Relaxed structures: Cs2SiH6

Films of Cs2SiH6 with (110) faces were cut to different thicknesses. Each has the bulk's composition, and bare surfaces. Indices refer to the conventional cell of the ordered crystal (Fm-3m). The in-plane lattice was held at the bulk's, and all atoms relaxed.

The (110) surface of Cs2SiH6 (Fm-3m), 5.9 Å film, relaxed in HSE06:
18
Lattice="6.0412 0 0 0 8.5435 0 0 0 18.2413" pbc="T T F"
H 1.869 4.272 6.641
H 4.172 4.272 6.641
Cs 0 2.251 7.648
Cs 0 6.292 7.648
Si 3.021 4.272 7.724
H 3.021 2.663 7.776
H 3.021 5.88 7.776
H 1.881 4.272 8.909
H 4.161 4.272 8.909
H 1.14 0 9.332
H 4.901 0 9.332
Si 0 0 10.517
H 0 1.608 10.465
H 0 6.935 10.465
Cs 3.021 2.021 10.593
Cs 3.021 6.523 10.593
H 1.152 0 11.601
H 4.889 0 11.601

The (110) surface of Cs2SiH6 (Fm-3m), 5.9 Å film, relaxed in PBEsol:
18
Lattice="5.9034 0 0 0 8.3486 0 0 0 18.2413" pbc="T T F"
H 1.788 4.174 6.632
H 4.115 4.174 6.632
Cs 0 2.184 7.681
Si 2.952 4.174 7.716
Cs 0 6.164 7.681
H 2.952 2.555 7.777
H 2.952 5.794 7.777
H 1.804 4.174 8.91
H 4.1 4.174 8.91
H 1.148 0 9.331
H 4.755 0 9.331
Si 0 0 10.526
H 0 1.619 10.464
H 0 6.729 10.464
Cs 2.952 1.99 10.56
Cs 2.952 6.359 10.56
H 1.163 0 11.609
H 4.74 0 11.609

The (110) surface of Cs2SiH6 (Fm-3m), 5.9 Å film, relaxed in r2SCAN:
18
Lattice="6.0269 0 0 0 8.5233 0 0 0 18.2413" pbc="T T F"
H 1.862 4.262 6.622
H 4.165 4.262 6.622
Cs 0 2.232 7.644
Cs 0 6.291 7.644
Si 3.013 4.262 7.703
H 3.013 2.654 7.757
H 3.013 5.869 7.757
H 1.873 4.262 8.886
H 4.154 4.262 8.886
H 1.14 0 9.355
H 4.887 0 9.355
Si 0 0 10.539
H 0 1.608 10.484
H 0 6.916 10.484
Cs 3.013 2.029 10.597
Cs 3.013 6.494 10.597
H 1.151 0 11.619
H 4.876 0 11.619

The (110) surface of Cs2SiH6 (Fm-3m), 8.9 Å film, relaxed in HSE06:
27
Lattice="6.0412 0 0 0 8.5435 0 0 0 21.193" pbc="T T F"
H 1.862 4.272 6.529
H 4.18 4.272 6.529
Si 3.021 4.272 7.607
Cs 0 2.265 7.65
H 3.021 2.661 7.663
H 3.021 5.883 7.663
Cs 0 6.279 7.65
H 1.879 4.272 8.786
H 4.162 4.272 8.786
H 1.133 0 9.452
H 4.908 0 9.452
Si 0 0 10.597
H 0 1.607 10.597
Cs 3.021 2.152 10.597
Cs 3.021 6.391 10.597
H 0 6.936 10.597
H 1.133 0 11.741
H 4.908 0 11.741
H 1.879 4.272 12.407
H 4.162 4.272 12.407
Cs 0 2.265 13.543
H 3.021 2.661 13.53
H 3.021 5.883 13.53
Cs 0 6.279 13.543
Si 3.021 4.272 13.586
H 1.862 4.272 14.664
H 4.18 4.272 14.664

The (110) surface of Cs2SiH6 (Fm-3m), 8.9 Å film, relaxed in PBEsol:
27
Lattice="5.9034 0 0 0 8.3486 0 0 0 21.193" pbc="T T F"
H 1.781 4.174 6.573
H 4.122 4.174 6.573
Cs 0 2.198 7.713
H 2.952 2.554 7.714
Si 2.952 4.174 7.651
H 2.952 5.795 7.714
Cs 0 6.151 7.713
H 1.803 4.174 8.84
H 4.101 4.174 8.84
H 1.14 0 9.445
H 4.763 0 9.445
Si 0 0 10.597
H 0 1.618 10.597
Cs 2.952 2.108 10.597
Cs 2.952 6.241 10.597
H 0 6.73 10.597
H 1.14 0 11.748
H 4.763 0 11.748
H 1.803 4.174 12.353
H 4.101 4.174 12.353
Cs 0 2.198 13.48
H 2.952 2.554 13.479
Si 2.952 4.174 13.542
H 2.952 5.795 13.479
Cs 0 6.151 13.48
H 1.781 4.174 14.62
H 4.122 4.174 14.62

The (110) surface of Cs2SiH6 (Fm-3m), 8.9 Å film, relaxed in r2SCAN:
27
Lattice="6.0269 0 0 0 8.5233 0 0 0 21.193" pbc="T T F"
H 1.855 4.262 6.523
H 4.171 4.262 6.523
Cs 0 2.245 7.648
Si 3.013 4.262 7.599
Cs 0 6.278 7.648
H 3.013 2.652 7.656
H 3.013 5.872 7.656
H 1.873 4.262 8.777
H 4.154 4.262 8.777
H 1.132 0 9.454
H 4.895 0 9.454
Si 0 0 10.597
H 0 1.606 10.597
Cs 3.013 2.15 10.597
Cs 3.013 6.374 10.597
H 0 6.918 10.597
H 1.132 0 11.739
H 4.895 0 11.739
H 1.873 4.262 12.416
H 4.154 4.262 12.416
Cs 0 2.245 13.545
H 3.013 2.652 13.537
H 3.013 5.872 13.537
Cs 0 6.278 13.545
Si 3.013 4.262 13.594
H 1.855 4.262 14.67
H 4.171 4.262 14.67

The (110) surface of Cs2SiH6 (Fm-3m), 11.8 Å film, relaxed in HSE06:
36
Lattice="6.0412 0 0 0 8.5435 0 0 0 24.1448" pbc="T T F"
H 1.864 4.272 6.524
H 4.177 4.272 6.524
Cs 0 2.264 7.601
Si 3.021 4.272 7.605
Cs 0 6.28 7.601
H 3.021 2.662 7.661
H 3.021 5.882 7.661
H 1.878 4.272 8.783
H 4.163 4.272 8.783
H 1.135 0 9.355
H 4.906 0 9.355
Si 0 0 10.5
H 0 1.608 10.5
H 0 6.936 10.5
Cs 3.021 2.147 10.587
Cs 3.021 6.397 10.587
H 1.135 0 11.636
H 4.906 0 11.636
H 1.886 4.272 12.509
H 4.155 4.272 12.509
Cs 0 2.125 13.558
H 3.021 2.664 13.645
Si 3.021 4.272 13.645
H 3.021 5.88 13.645
Cs 0 6.418 13.558
H 1.885 4.272 14.79
H 4.156 4.272 14.79
H 1.143 0 15.362
H 4.898 0 15.362
Si 0 0 16.54
H 0 1.61 16.484
Cs 3.021 2.008 16.544
Cs 3.021 6.536 16.544
H 0 6.933 16.484
H 1.156 0 17.621
H 4.885 0 17.621

The (110) surface of Cs2SiH6 (Fm-3m), 11.8 Å film, relaxed in PBEsol:
36
Lattice="5.9034 0 0 0 8.3486 0 0 0 24.1448" pbc="T T F"
H 1.784 4.174 6.596
H 4.119 4.174 6.596
Cs 0 2.198 7.698
H 2.952 2.554 7.741
Si 2.952 4.174 7.677
H 2.952 5.795 7.741
Cs 0 6.15 7.698
H 1.801 4.174 8.865
H 4.102 4.174 8.865
H 1.143 0 9.397
H 4.76 0 9.397
Si 0 0 10.549
H 0 1.618 10.547
H 0 6.73 10.547
Cs 2.952 2.1 10.617
Cs 2.952 6.249 10.617
H 1.142 0 11.692
H 4.761 0 11.692
H 1.81 4.174 12.452
H 4.094 4.174 12.452
Cs 0 2.075 13.527
Cs 0 6.274 13.527
H 2.952 2.556 13.597
Si 2.952 4.174 13.596
H 2.952 5.793 13.597
H 1.808 4.174 14.748
H 4.095 4.174 14.748
H 1.15 0 15.28
H 4.753 0 15.28
H 0 1.62 16.404
Cs 2.952 1.976 16.447
Cs 2.952 6.372 16.447
H 0 6.728 16.404
Si 0 0 16.468
H 1.168 0 17.549
H 4.736 0 17.549

The (110) surface of Cs2SiH6 (Fm-3m), 11.8 Å film, relaxed in r2SCAN:
36
Lattice="6.0269 0 0 0 8.5233 0 0 0 24.1448" pbc="T T F"
H 1.858 4.262 6.519
H 4.169 4.262 6.519
Cs 0 2.246 7.602
Si 3.013 4.262 7.597
Cs 0 6.278 7.602
H 3.013 2.652 7.655
H 3.013 5.871 7.655
H 1.871 4.262 8.775
H 4.155 4.262 8.775
H 1.135 0 9.37
H 4.892 0 9.37
Si 0 0 10.513
H 0 1.606 10.512
H 0 6.917 10.512
Cs 3.013 2.143 10.591
Cs 3.013 6.381 10.591
H 1.134 0 11.647
H 4.893 0 11.647
H 1.88 4.262 12.497
H 4.147 4.262 12.497
Cs 0 2.119 13.554
H 3.013 2.656 13.633
Si 3.013 4.262 13.632
H 3.013 5.868 13.633
Cs 0 6.404 13.554
H 1.878 4.262 14.775
H 4.148 4.262 14.775
H 1.142 0 15.37
H 4.885 0 15.37
Si 0 0 16.547
H 0 1.609 16.49
Cs 3.013 2.016 16.543
Cs 3.013 6.507 16.543
H 0 6.914 16.49
H 1.155 0 17.626
H 4.872 0 17.626
